Relaxed structures from a DFT study of the reaction O-H* + ZrCl4 → O-ZrCl3* + HCl (first ligand exchange) on hydroxylated monoclinic HfO2(-111), with 2.3 terminal OH and 2.3 bridging OH per nm²

They can include metastable forms and reference structures, such as a clean host or a free molecule. Learned potentials proposed many of the starting structures, and made any amorphous part.

A slab (Cl4H12Hf36O78Zr), relaxed in r2SCAN+rVV10 with the first 45 atoms held:
131
Lattice="11.8704 0 0 -4.9449 11.0328 0 0 0 27.5" pbc="T T F"
H 5.751 0.775 6.004
H 0.148 4.439 6
H 6.411 8.122 6.001
O 6.536 0.742 6.556
O 0.933 4.409 6.553
O 7.196 8.091 6.554
H 7.313 2.317 6.789
H 1.708 5.995 6.787
H -3.897 9.674 6.787
O 7.827 3.063 7.194
O 2.221 6.74 7.193
O -3.384 10.418 7.194
O 10.59 0.437 7.717
O 4.985 4.115 7.717
O -0.62 7.793 7.717
O 4.18 0.523 7.891
O -1.425 4.201 7.891
O 4.84 7.878 7.891
O 1.743 1.992 8.309
Hf 9.5 2.307 8.263
O 8.008 5.67 8.308
Hf 3.895 5.984 8.263
O 2.403 9.348 8.307
Hf -1.71 9.662 8.263
Hf 6.26 0.164 8.485
O 8.253 0.694 8.528
Hf 3.756 2.563 8.468
Hf 0.655 3.841 8.484
O 2.648 4.372 8.528
Hf -1.849 6.241 8.467
Hf 6.92 7.519 8.484
O -2.957 8.05 8.527
Hf 4.416 9.918 8.467
Hf 0.508 0.409 8.787
Hf 6.774 4.087 8.787
Hf 1.168 7.764 8.787
O 5.817 2.115 9.188
O 0.213 5.793 9.187
O 6.478 9.47 9.187
O -0.555 2.245 9.378
O 5.71 5.923 9.378
O 0.105 9.6 9.378
O 8.502 3.201 9.728
O 2.897 6.879 9.728
O -2.708 10.556 9.728
O 3.696 2.769 10.443
O -1.896 6.431 10.423
O 4.352 10.12 10.437
O 6.612 0.146 10.798
O 1.015 3.821 10.797
O 7.267 7.517 10.782
O 0.202 0.302 10.94
O 6.467 3.975 10.946
O 0.869 7.65 10.935
Hf 5.49 1.988 11.317
Hf -0.094 5.64 11.289
Hf 6.133 9.337 11.287
Hf 0.392 9.628 11.538
O 4.223 0.415 11.614
Hf -0.275 2.287 11.57
O -1.383 4.091 11.624
Hf 5.992 5.958 11.571
O 4.883 7.765 11.621
O -1.598 9.044 11.648
O 9.622 1.673 11.676
Hf 8.509 3.472 11.748
O 4.029 5.354 11.686
Hf -2.698 10.871 11.738
Hf 2.911 7.164 11.76
Hf -2.839 7.476 11.928
Hf 8.348 0.123 12.004
Hf 2.773 3.787 12.013
O 8.063 5.471 12.3
O 1.746 1.8 12.367
O 2.428 9.136 12.363
O 7.234 1.955 12.521
O 1.647 5.622 12.511
O -3.991 9.315 12.514
O -1.03 6.704 12.803
O 4.555 2.989 12.884
O 5.206 10.341 12.856
O -0.324 2.551 13.606
O 6.023 6.22 13.602
O 0.347 9.85 13.566
O -2.42 10.85 13.866
O 8.742 3.532 13.957
O 3.231 7.186 13.962
O -3.178 7.355 14.012
O 2.414 3.628 14.116
O 3.051 11.019 14.079
Hf 7.798 5.397 14.412
Hf 1.409 1.673 14.507
Hf 2.128 9.036 14.513
O 0.017 5.058 14.744
Hf -1.053 6.924 14.749
Hf -3.614 9.29 14.672
O 5.607 1.384 14.773
Hf 2.005 5.576 14.837
O 6.286 8.717 14.844
Hf 5.142 10.565 14.815
Hf 7.619 1.896 14.924
Hf 4.428 3.132 14.895
O 0.256 0.053 15.026
O 0.932 7.432 15.006
Hf -0.605 10.805 15.03
Hf -1.3 3.506 15.118
Hf 4.978 7.17 15.135
O 9.692 1.508 15.322
O 6.513 3.795 15.297
O 4.159 5.168 15.314
O -2.281 5.457 15.43
O -1.623 8.931 15.419
O 3.199 1.557 15.52
O 3.913 9.057 15.538
O 0.395 2.708 16.112
O 6.854 6.297 16.075
O 1.021 10.002 16.077
H 0.929 3.425 16.541
H 1.573 10.732 16.514
O 7.321 1.005 16.719
O 1.763 4.988 16.735
H 7.525 7.744 16.777
O -3.855 8.603 16.809
H -3.009 8.439 17.243
Cl 8.651 3.596 17.334
Zr 6.291 4.825 17.268
H 7.958 1.111 17.428
H 2.502 5.005 17.352
Cl 4.571 3.116 17.672
Cl 4.56 6.831 17.679
Cl 6.962 5.327 19.486

A slab (Cl4H12Hf36O78Zr), relaxed in r2SCAN+rVV10 with the first 45 atoms held:
131
Lattice="11.8704 0 0 -4.9449 11.0328 0 0 0 27.5" pbc="T T F"
H 5.751 0.775 6.004
H 0.148 4.439 6
H 6.411 8.122 6.001
O 6.536 0.742 6.556
O 0.933 4.409 6.553
O 7.196 8.091 6.554
H 7.313 2.317 6.789
H 1.708 5.995 6.787
H -3.897 9.674 6.787
O 7.827 3.063 7.194
O 2.221 6.74 7.193
O -3.384 10.418 7.194
O 10.59 0.437 7.717
O 4.985 4.115 7.717
O -0.62 7.793 7.717
O 4.18 0.523 7.891
O -1.425 4.201 7.891
O 4.84 7.878 7.891
O 1.743 1.992 8.309
Hf 9.5 2.307 8.263
O 8.008 5.67 8.308
Hf 3.895 5.984 8.263
O 2.403 9.348 8.307
Hf -1.71 9.662 8.263
Hf 6.26 0.164 8.485
O 8.253 0.694 8.528
Hf 3.756 2.563 8.468
Hf 0.655 3.841 8.484
O 2.648 4.372 8.528
Hf -1.849 6.241 8.467
Hf 6.92 7.519 8.484
O -2.957 8.05 8.527
Hf 4.416 9.918 8.467
Hf 0.508 0.409 8.787
Hf 6.774 4.087 8.787
Hf 1.168 7.764 8.787
O 5.817 2.115 9.188
O 0.213 5.793 9.187
O 6.478 9.47 9.187
O -0.555 2.245 9.378
O 5.71 5.923 9.378
O 0.105 9.6 9.378
O 8.502 3.201 9.728
O 2.897 6.879 9.728
O -2.708 10.556 9.728
O 3.695 2.771 10.443
O -1.896 6.433 10.424
O 4.352 10.116 10.437
O 6.611 0.146 10.795
O 1.014 3.823 10.798
O 7.269 7.517 10.784
O 0.204 0.302 10.939
O 6.466 3.974 10.945
O 0.868 7.65 10.936
Hf 5.489 1.988 11.316
Hf -0.096 5.642 11.292
Hf 6.135 9.336 11.287
Hf 0.392 9.628 11.537
O 4.221 0.416 11.612
Hf -0.274 2.287 11.57
O -1.382 4.09 11.63
Hf 5.992 5.957 11.569
O 4.885 7.765 11.625
O 9.621 1.673 11.67
Hf 8.509 3.47 11.747
O 4.028 5.353 11.684
O -1.598 9.046 11.654
Hf -2.698 10.874 11.736
Hf 2.911 7.162 11.76
Hf -2.838 7.475 11.935
Hf 8.347 0.124 11.999
Hf 2.772 3.787 12.014
O 8.065 5.469 12.297
O 1.745 1.803 12.367
O 2.431 9.135 12.361
O 7.233 1.953 12.516
O 1.648 5.622 12.512
O -3.988 9.316 12.519
O -1.035 6.701 12.81
O 5.212 10.354 12.849
O 4.555 2.99 12.885
O -0.325 2.535 13.611
O 6.02 6.206 13.599
O 0.36 9.869 13.56
O -2.436 10.863 13.867
O 8.742 3.521 13.954
O 3.232 7.185 13.963
O -3.193 7.345 14.02
O 2.415 3.626 14.12
O 3.054 11.02 14.075
Hf 7.798 5.387 14.407
Hf 1.409 1.671 14.513
Hf 2.127 9.037 14.512
O 0.021 5.051 14.748
Hf -3.607 9.29 14.671
O 5.607 1.385 14.772
Hf 2.002 5.576 14.841
Hf -1.061 6.923 14.76
O 6.278 8.717 14.813
Hf 5.141 10.566 14.806
Hf 7.618 1.891 14.926
Hf 4.429 3.132 14.897
O 0.93 7.432 14.999
Hf -0.607 10.803 15.027
O 0.262 0.041 15.078
Hf -1.301 3.502 15.12
Hf 4.982 7.17 15.125
O 9.692 1.504 15.329
O 6.515 3.792 15.3
O 4.165 5.17 15.327
O -2.281 5.44 15.422
O -1.616 8.928 15.352
O 3.201 1.557 15.523
O 3.914 9.063 15.537
O 0.395 2.706 16.119
O 6.868 6.297 16.071
O 1.017 10.001 16.074
H 0.928 3.426 16.544
H 1.568 10.73 16.516
O 7.317 1.002 16.721
O 1.767 4.99 16.74
H 7.6 7.696 16.756
O -3.837 8.584 16.856
Cl 8.652 3.592 17.34
Zr 6.295 4.827 17.265
H 7.948 1.119 17.435
H 2.508 4.999 17.354
H 7.465 9.077 17.459
Cl 4.569 3.124 17.674
Cl 4.59 6.867 17.679
Cl 6.94 5.302 19.497

A slab (Cl4H12Hf36O78Zr), relaxed in r2SCAN+rVV10 with the first 45 atoms held:
131
Lattice="11.8704 0 0 -4.9449 11.0328 0 0 0 27.5" pbc="T T F"
H 5.751 0.775 6.004
H 0.148 4.439 6
H 6.411 8.122 6.001
O 6.536 0.742 6.556
O 0.933 4.409 6.553
O 7.196 8.091 6.554
H 7.313 2.317 6.789
H 1.708 5.995 6.787
H -3.897 9.674 6.787
O 7.827 3.063 7.194
O 2.221 6.74 7.193
O -3.384 10.418 7.194
O 10.59 0.437 7.717
O 4.985 4.115 7.717
O -0.62 7.793 7.717
O 4.18 0.523 7.891
O -1.425 4.201 7.891
O 4.84 7.878 7.891
O 1.743 1.992 8.309
Hf 9.5 2.307 8.263
O 8.008 5.67 8.308
Hf 3.895 5.984 8.263
O 2.403 9.348 8.307
Hf -1.71 9.662 8.263
Hf 6.26 0.164 8.485
O 8.253 0.694 8.528
Hf 3.756 2.563 8.468
Hf 0.655 3.841 8.484
O 2.648 4.372 8.528
Hf -1.849 6.241 8.467
Hf 6.92 7.519 8.484
O -2.957 8.05 8.527
Hf 4.416 9.918 8.467
Hf 0.508 0.409 8.787
Hf 6.774 4.087 8.787
Hf 1.168 7.764 8.787
O 5.817 2.115 9.188
O 0.213 5.793 9.187
O 6.478 9.47 9.187
O -0.555 2.245 9.378
O 5.71 5.923 9.378
O 0.105 9.6 9.378
O 8.502 3.201 9.728
O 2.897 6.879 9.728
O -2.708 10.556 9.728
O 3.697 2.756 10.426
O -1.907 6.458 10.439
O 4.366 10.127 10.431
O 6.604 0.139 10.791
O 1.008 3.824 10.782
O 7.29 7.515 10.801
O 0.207 0.289 10.945
O 6.476 3.987 10.937
O 0.859 7.663 10.942
Hf 5.494 1.975 11.289
Hf -0.121 5.662 11.305
Hf 6.156 9.33 11.29
Hf -0.266 2.277 11.538
Hf 6.002 5.968 11.54
O 4.223 0.41 11.632
O -1.386 4.086 11.583
O 4.882 7.771 11.575
Hf 0.38 9.633 11.595
O 9.635 1.668 11.687
Hf 8.515 3.489 11.75
O 4.031 5.371 11.68
Hf 2.902 7.184 11.745
O -1.597 9.03 11.686
Hf -2.69 10.843 11.756
Hf 8.355 0.116 11.974
Hf 2.759 3.813 11.955
Hf -2.829 7.457 12.019
O 1.782 1.779 12.349
O 8.04 5.472 12.364
O 2.414 9.162 12.352
O 7.234 1.946 12.484
O 1.634 5.644 12.482
O -3.981 9.31 12.557
O 4.559 3.02 12.815
O -1.065 6.645 12.876
O 5.187 10.293 12.853
O -0.266 2.591 13.55
O 6.031 6.323 13.57
O 0.315 9.845 13.647
O 8.817 3.491 13.898
O 3.233 7.204 13.899
O 2.428 3.701 14.022
O -2.348 10.843 13.983
O -3.135 7.375 14.143
O 3.087 11.029 14.069
Hf 1.474 1.714 14.479
Hf 7.748 5.345 14.492
Hf 2.118 9.033 14.488
O 5.599 1.408 14.746
O 0.217 0.138 14.832
Hf 7.604 1.925 14.805
Hf 4.5 3.265 14.765
O 0.005 5.05 14.767
Hf 2.003 5.604 14.786
Hf -3.622 9.335 14.769
Hf 5.136 10.584 14.8
O 6.519 3.771 14.925
Hf -1.081 6.819 14.899
O 0.922 7.431 14.931
Hf -1.256 3.448 15.041
Hf 5.008 7.159 15.045
O 6.306 8.794 14.957
Hf -0.572 10.934 15.174
O 9.679 1.555 15.402
O 4.082 5.271 15.373
O 3.264 1.776 15.468
O 9.504 5.269 15.541
O 3.926 9.013 15.548
O -1.64 8.844 15.702
O 0.429 2.687 16.077
O 6.663 6.3 16.064
O 1.174 10.047 16.062
H 0.958 3.433 16.482
H 1.652 10.732 16.58
O 7.319 1.42 16.736
O 1.782 4.893 16.674
H 7.09 6.532 16.913
O -3.729 9.518 16.901
H 2.549 4.838 17.248
H 8.062 1.447 17.345
H 7.292 9.435 17.343
Cl -0.537 6.773 17.56
Cl 3.84 0.044 17.702
Zr -2.02 8.695 17.848
Cl 8.078 7.165 18.631
Cl -1.397 9.004 20.12

A slab (Cl4H12Hf36O78Zr), relaxed in r2SCAN+rVV10 with the first 45 atoms held:
131
Lattice="11.8704 0 0 -4.9449 11.0328 0 0 0 27.5" pbc="T T F"
H 5.751 0.775 6.004
H 0.148 4.439 6
H 6.411 8.122 6.001
O 6.536 0.742 6.556
O 0.933 4.409 6.553
O 7.196 8.091 6.554
H 7.313 2.317 6.789
H 1.708 5.995 6.787
H -3.897 9.674 6.787
O 7.827 3.063 7.194
O 2.221 6.74 7.193
O -3.384 10.418 7.194
O 10.59 0.437 7.717
O 4.985 4.115 7.717
O -0.62 7.793 7.717
O 4.18 0.523 7.891
O -1.425 4.201 7.891
O 4.84 7.878 7.891
O 1.743 1.992 8.309
Hf 9.5 2.307 8.263
O 8.008 5.67 8.308
Hf 3.895 5.984 8.263
O 2.403 9.348 8.307
Hf -1.71 9.662 8.263
Hf 6.26 0.164 8.485
O 8.253 0.694 8.528
Hf 3.756 2.563 8.468
Hf 0.655 3.841 8.484
O 2.648 4.372 8.528
Hf -1.849 6.241 8.467
Hf 6.92 7.519 8.484
O -2.957 8.05 8.527
Hf 4.416 9.918 8.467
Hf 0.508 0.409 8.787
Hf 6.774 4.087 8.787
Hf 1.168 7.764 8.787
O 5.817 2.116 9.188
O 0.213 5.793 9.187
O 6.478 9.47 9.187
O -0.556 2.245 9.378
O 5.71 5.923 9.378
O 0.104 9.6 9.378
O 8.502 3.201 9.728
O 2.897 6.879 9.728
O -2.708 10.556 9.728
O 3.691 2.765 10.438
O -1.909 6.447 10.443
O 4.369 10.108 10.423
O 6.606 0.161 10.781
O 1.007 3.824 10.798
O 7.281 7.499 10.797
O 0.209 0.295 10.935
O 6.468 3.98 10.94
O 0.862 7.652 10.946
Hf 5.473 1.982 11.287
Hf -0.114 5.665 11.316
Hf 6.171 9.318 11.289
Hf -0.269 2.273 11.538
O 4.223 0.409 11.621
O 9.612 1.689 11.647
O -1.382 4.093 11.614
Hf 5.99 5.964 11.57
O 4.882 7.768 11.624
Hf 0.387 9.636 11.57
Hf 8.512 3.516 11.737
O 4.017 5.35 11.676
Hf 2.904 7.15 11.748
O -1.577 9.03 11.686
Hf -2.695 10.841 11.76
Hf 8.371 0.121 11.927
Hf 2.742 3.801 12.004
Hf -2.832 7.464 12.012
O 2.458 9.149 12.299
O 1.768 1.781 12.363
O 8.011 5.478 12.367
O 7.219 1.96 12.513
O 1.629 5.633 12.52
O -3.958 9.299 12.511
O 5.235 10.382 12.802
O 4.546 2.986 12.857
O -1.05 6.666 12.884
O -0.314 2.494 13.566
O 5.942 6.23 13.606
O 0.418 9.897 13.601
O 8.79 3.495 13.865
O 8.032 0 14.01
O 3.137 7.21 13.957
O -2.375 10.862 13.962
O 2.39 3.663 14.079
O -3.19 7.306 14.116
Hf 2.193 9.075 14.411
Hf 1.468 1.681 14.513
Hf 7.674 5.351 14.507
Hf 7.596 1.935 14.671
O 6.283 8.736 14.745
Hf 5.213 10.602 14.749
O 5.626 1.362 14.844
Hf 4.482 3.21 14.816
O 0.002 5.061 14.772
Hf -3.601 9.253 14.838
Hf 2.014 5.573 14.925
Hf -1.177 6.808 14.895
O 0.272 0.077 15.006
Hf -1.265 3.45 15.029
O 6.521 3.731 15.026
Hf 4.964 7.184 15.12
Hf -0.627 10.848 15.134
O 4.087 5.185 15.32
O 0.908 7.472 15.297
O -1.443 8.844 15.319
O 9.587 1.575 15.419
O 3.985 9.135 15.429
O 3.253 1.7 15.538
O 9.465 5.234 15.519
O 0.36 2.646 16.076
O 6.66 6.386 16.112
O 1.249 9.975 16.074
H 0.913 3.376 16.515
H 7.194 7.102 16.542
O 1.717 4.68 16.719
O -3.842 8.665 16.736
H 6.866 0.389 16.777
O 7.356 1.248 16.808
H 8.203 1.085 17.241
Cl 3.049 7.271 17.327
Zr 0.679 8.503 17.263
H 2.346 4.796 17.434
H -3.103 8.684 17.353
Cl -1.036 6.79 17.672
Cl -1.044 10.51 17.68
Cl 1.353 8.993 19.483

A slab (Cl3H11Hf36O78Zr), relaxed in r2SCAN+rVV10 with the first 45 atoms held:
129
Lattice="11.8704 0 0 -4.9449 11.0328 0 0 0 27.5" pbc="T T F"
H 5.751 0.775 6.004
H 0.148 4.439 6
H 6.411 8.122 6.001
O 6.536 0.742 6.556
O 0.933 4.409 6.553
O 7.196 8.091 6.554
H 7.313 2.317 6.789
H 1.708 5.995 6.787
H -3.897 9.674 6.787
O 7.827 3.063 7.194
O 2.221 6.74 7.193
O -3.384 10.418 7.194
O 10.59 0.437 7.717
O 4.985 4.115 7.717
O -0.62 7.793 7.717
O 4.18 0.523 7.891
O -1.425 4.201 7.891
O 4.84 7.878 7.891
O 1.743 1.992 8.309
Hf 9.5 2.307 8.263
O 8.008 5.67 8.308
Hf 3.895 5.984 8.263
O 2.403 9.348 8.307
Hf -1.71 9.662 8.263
Hf 6.26 0.164 8.485
O 8.253 0.694 8.528
Hf 3.756 2.563 8.468
Hf 0.655 3.841 8.484
O 2.648 4.372 8.528
Hf -1.849 6.241 8.467
Hf 6.92 7.519 8.484
O -2.957 8.05 8.527
Hf 4.416 9.918 8.467
Hf 0.508 0.409 8.787
Hf 6.774 4.087 8.787
Hf 1.168 7.764 8.787
O 5.817 2.115 9.188
O 0.213 5.793 9.187
O 6.478 9.47 9.187
O -0.555 2.245 9.378
O 5.71 5.923 9.378
O 0.105 9.6 9.378
O 8.502 3.201 9.728
O 2.897 6.879 9.728
O -2.708 10.556 9.728
O 3.708 2.774 10.446
O -1.897 6.46 10.428
O 4.354 10.132 10.433
O 6.611 0.157 10.801
O 1.025 3.827 10.797
O 7.273 7.501 10.773
O 0.2 0.303 10.937
O 6.469 3.969 10.945
O 0.87 7.667 10.942
Hf 5.481 1.986 11.319
Hf -0.104 5.656 11.292
Hf 6.148 9.328 11.289
Hf -0.265 2.288 11.536
Hf 6.001 5.954 11.544
O 4.218 0.408 11.615
O -1.387 4.097 11.566
O 4.882 7.766 11.597
Hf 0.391 9.647 11.578
O 9.623 1.686 11.689
Hf 8.514 3.501 11.744
O 4.03 5.349 11.7
Hf 2.907 7.169 11.744
O -1.573 9.038 11.703
Hf -2.704 10.844 11.747
Hf 8.361 0.122 11.988
Hf 2.774 3.786 12.019
Hf -2.85 7.473 11.973
O 8.038 5.476 12.332
O 1.772 1.786 12.352
O 2.433 9.155 12.355
O 7.232 1.945 12.541
O 1.636 5.643 12.5
O -3.98 9.297 12.478
O -1.053 6.674 12.837
O 5.193 10.348 12.841
O 4.559 2.923 12.925
O -0.252 2.626 13.545
O 5.999 6.244 13.563
O 0.432 9.98 13.637
O 8.848 3.562 13.9
O 3.2 7.228 13.909
O -2.435 10.832 13.912
O 2.424 3.708 14.09
O -3.188 7.324 14.063
O 3.074 11.019 14.116
Hf 1.44 1.693 14.478
Hf 7.74 5.371 14.489
Hf 2.17 9.041 14.481
O 0.01 5.096 14.745
O 6.263 8.741 14.708
Hf 7.701 1.972 14.771
O 6.517 3.761 14.841
Hf 1.992 5.63 14.812
Hf -1.112 6.882 14.796
Hf -3.638 9.258 14.801
Hf 5.169 10.563 14.802
Hf 4.487 3.284 14.928
O 0.243 0.089 14.976
Hf -1.232 3.502 15.046
Hf 5.018 7.16 15.035
O 0.915 7.491 15.041
Hf -0.737 10.787 15.088
O 9.742 1.56 15.239
O 5.683 1.32 15.261
O -1.533 8.872 15.323
O 3.25 1.677 15.361
O 4.065 5.289 15.376
O -2.334 5.348 15.564
O 3.943 9.008 15.571
O 0.431 2.72 16.083
O 6.688 6.377 16.082
O 1.213 10.059 16.243
H 0.956 3.457 16.499
H 7.209 7.095 16.526
O 1.732 5.006 16.723
O 7.975 8.687 16.715
O 7.693 1.885 16.793
H 1.014 9.374 16.898
H 2.497 4.927 17.3
H -3.173 8.781 17.342
Zr 6.135 1.038 17.392
Cl -1.236 10.896 17.616
Cl 4.875 3.186 17.656
Cl 1.905 10.953 19.373

A slab (Cl3H11Hf36O78Zr), relaxed in r2SCAN+rVV10 with the first 45 atoms held:
129
Lattice="11.8704 0 0 -4.9449 11.0328 0 0 0 27.5" pbc="T T F"
H 5.751 0.775 6.004
H 0.148 4.439 6
H 6.411 8.122 6.001
O 6.536 0.742 6.556
O 0.933 4.409 6.553
O 7.196 8.091 6.554
H 7.313 2.317 6.789
H 1.708 5.995 6.787
H -3.897 9.674 6.787
O 7.827 3.063 7.194
O 2.221 6.74 7.193
O -3.384 10.418 7.194
O 10.59 0.437 7.717
O 4.985 4.115 7.717
O -0.62 7.793 7.717
O 4.18 0.523 7.891
O -1.425 4.201 7.891
O 4.84 7.878 7.891
O 1.743 1.992 8.309
Hf 9.5 2.307 8.263
O 8.008 5.67 8.308
Hf 3.895 5.984 8.263
O 2.403 9.348 8.307
Hf -1.71 9.662 8.263
Hf 6.26 0.164 8.485
O 8.253 0.694 8.528
Hf 3.756 2.563 8.468
Hf 0.655 3.841 8.484
O 2.648 4.372 8.528
Hf -1.849 6.241 8.467
Hf 6.92 7.519 8.484
O -2.957 8.05 8.527
Hf 4.416 9.918 8.467
Hf 0.508 0.409 8.787
Hf 6.774 4.087 8.787
Hf 1.168 7.764 8.787
O 5.817 2.115 9.188
O 0.213 5.793 9.187
O 6.478 9.47 9.187
O -0.555 2.245 9.378
O 5.71 5.923 9.378
O 0.105 9.6 9.378
O 8.502 3.201 9.728
O 2.897 6.879 9.728
O -2.708 10.556 9.728
O 3.711 2.784 10.449
O -1.897 6.456 10.427
O 4.352 10.122 10.431
O 6.612 0.164 10.799
O 1.026 3.827 10.803
O 7.271 7.499 10.77
O 0.2 0.302 10.935
O 6.47 3.969 10.946
O 0.87 7.664 10.943
Hf 5.471 1.991 11.323
Hf -0.098 5.656 11.293
Hf 6.15 9.324 11.286
Hf -0.266 2.285 11.533
Hf 5.996 5.955 11.546
O 4.214 0.41 11.598
O -1.385 4.096 11.57
O 4.88 7.767 11.602
Hf 0.396 9.644 11.562
O 9.615 1.685 11.685
Hf 8.518 3.508 11.736
O 4.03 5.353 11.712
O -1.572 9.037 11.702
Hf -2.704 10.844 11.746
Hf 2.903 7.183 11.764
Hf 8.36 0.107 11.981
Hf 2.78 3.787 12.032
Hf -2.85 7.473 11.969
O 8.034 5.479 12.333
O 1.771 1.788 12.353
O 2.421 9.161 12.375
O 1.638 5.641 12.507
O -3.984 9.292 12.474
O 7.23 1.95 12.553
O -1.061 6.668 12.835
O 5.202 10.354 12.834
O 4.562 2.921 12.94
O -0.273 2.589 13.548
O 5.995 6.249 13.568
O 0.421 10.008 13.603
O 8.853 3.558 13.887
O 3.198 7.232 13.933
O -2.452 10.826 13.899
O 8.038 0.008 14.099
O 2.423 3.696 14.106
O -3.189 7.329 14.061
Hf 1.448 1.686 14.478
Hf 7.739 5.385 14.49
Hf 2.116 9.081 14.569
Hf 7.677 1.982 14.707
O 0.008 5.089 14.734
O 6.25 8.749 14.707
Hf 1.998 5.629 14.811
Hf -1.111 6.882 14.794
Hf -3.647 9.263 14.792
Hf 5.164 10.563 14.793
O 6.534 3.774 14.858
O 0.231 0.096 14.988
Hf 4.498 3.265 14.971
Hf -1.226 3.51 15.031
Hf 5.003 7.16 15.037
O 0.895 7.476 14.997
Hf -0.715 10.76 15.061
O 5.705 1.387 15.26
O 9.695 1.585 15.329
O -1.544 8.883 15.315
O 3.257 1.639 15.363
O 4.07 5.285 15.398
O -2.335 5.343 15.564
O 3.939 9.038 15.583
O 0.426 2.721 16.082
O 6.692 6.387 16.08
O 1.163 10.113 16.159
H 0.952 3.464 16.49
H 7.21 7.11 16.519
O 1.718 5.002 16.72
O -3.894 8.695 16.711
O 7.696 1.795 16.846
H 8.563 1.675 17.245
H 2.478 4.931 17.305
H -3.158 8.766 17.324
Zr 6.038 0.668 17.365
Cl 4.916 3.01 17.64
Cl -1.274 10.879 17.692
Cl 2.193 11.019 19.352

A slab (Cl3H11Hf36O78Zr), relaxed in r2SCAN+rVV10 with the first 45 atoms held:
129
Lattice="11.8704 0 0 -4.9449 11.0328 0 0 0 27.5" pbc="T T F"
H 5.751 0.775 6.004
H 0.148 4.439 6
H 6.411 8.122 6.001
O 6.536 0.742 6.556
O 0.933 4.409 6.553
O 7.196 8.091 6.554
H 7.313 2.317 6.789
H 1.708 5.995 6.787
H -3.897 9.674 6.787
O 7.827 3.063 7.194
O 2.221 6.74 7.193
O -3.384 10.418 7.194
O 10.59 0.437 7.717
O 4.985 4.115 7.717
O -0.62 7.793 7.717
O 4.18 0.523 7.891
O -1.425 4.201 7.891
O 4.84 7.878 7.891
O 1.743 1.992 8.309
Hf 9.5 2.307 8.263
O 8.008 5.67 8.308
Hf 3.895 5.984 8.263
O 2.403 9.348 8.307
Hf -1.71 9.662 8.263
Hf 6.26 0.164 8.485
O 8.253 0.694 8.528
Hf 3.756 2.563 8.468
Hf 0.655 3.841 8.484
O 2.648 4.372 8.528
Hf -1.849 6.241 8.467
Hf 6.92 7.519 8.484
O -2.957 8.05 8.527
Hf 4.416 9.918 8.467
Hf 0.508 0.409 8.787
Hf 6.774 4.087 8.787
Hf 1.168 7.764 8.787
O 5.817 2.115 9.188
O 0.213 5.793 9.187
O 6.478 9.47 9.187
O -0.555 2.245 9.378
O 5.71 5.923 9.378
O 0.105 9.6 9.378
O 8.502 3.201 9.728
O 2.897 6.879 9.728
O -2.708 10.556 9.728
O 3.696 2.756 10.43
O -1.908 6.451 10.439
O 4.36 10.118 10.434
O 6.606 0.141 10.787
O 1.006 3.821 10.785
O 7.284 7.509 10.8
O 0.208 0.291 10.941
O 6.476 3.983 10.938
O 0.862 7.662 10.941
Hf 5.493 1.974 11.29
Hf -0.12 5.658 11.304
Hf 6.154 9.332 11.296
Hf -0.268 2.272 11.538
Hf 5.999 5.962 11.541
O 4.224 0.412 11.632
O -1.381 4.085 11.61
O 4.885 7.773 11.608
Hf 0.387 9.634 11.581
O 9.626 1.675 11.664
Hf 8.513 3.487 11.75
O 4.022 5.368 11.666
Hf 2.901 7.18 11.746
O -1.589 9.03 11.684
Hf -2.69 10.842 11.756
Hf 8.358 0.12 11.978
Hf 2.757 3.808 11.964
Hf -2.83 7.459 12.013
O 1.778 1.779 12.356
O 8.044 5.472 12.367
O 2.418 9.159 12.357
O 7.23 1.942 12.49
O 1.632 5.639 12.486
O -3.973 9.304 12.535
O 4.561 3.025 12.824
O 5.208 10.355 12.847
O -1.057 6.658 12.869
O -0.283 2.528 13.563
O 5.995 6.233 13.571
O 0.338 9.872 13.627
O 8.798 3.479 13.897
O 3.209 7.2 13.906
O 2.42 3.688 14.038
O -2.384 10.848 13.972
O -3.137 7.353 14.14
O 3.088 11.021 14.076
Hf 1.467 1.69 14.493
Hf 7.734 5.336 14.494
Hf 2.114 9.035 14.5
O 5.6 1.411 14.747
O -0.003 5.042 14.745
Hf 7.598 1.921 14.812
Hf 4.497 3.257 14.777
Hf 1.994 5.6 14.793
O 6.26 8.751 14.753
Hf -3.654 9.296 14.782
Hf 5.138 10.569 14.809
Hf -1.082 6.81 14.88
O 0.236 0.095 14.987
Hf -1.266 3.434 15.037
O 6.516 3.776 14.989
Hf 4.994 7.152 15.027
O 0.912 7.431 14.967
Hf -0.581 10.913 15.135
O 9.67 1.554 15.412
O 4.071 5.262 15.388
O 3.262 1.756 15.48
O 9.504 5.251 15.519
O -1.541 8.922 15.586
O 3.927 9.013 15.557
O 0.427 2.699 16.08
O 6.675 6.37 16.097
O 1.152 10.06 16.073
H 0.946 3.448 16.486
H 1.646 10.775 16.545
H 7.173 7.068 16.561
O 7.315 1.369 16.739
O 1.74 4.946 16.695
O -3.818 8.805 16.799
H 8.073 1.371 17.329
H 2.502 4.918 17.277
Cl -0.835 6.747 17.618
Zr -2.142 8.818 17.67
Cl 3.749 0.048 17.775
Cl -2.719 8.667 19.977
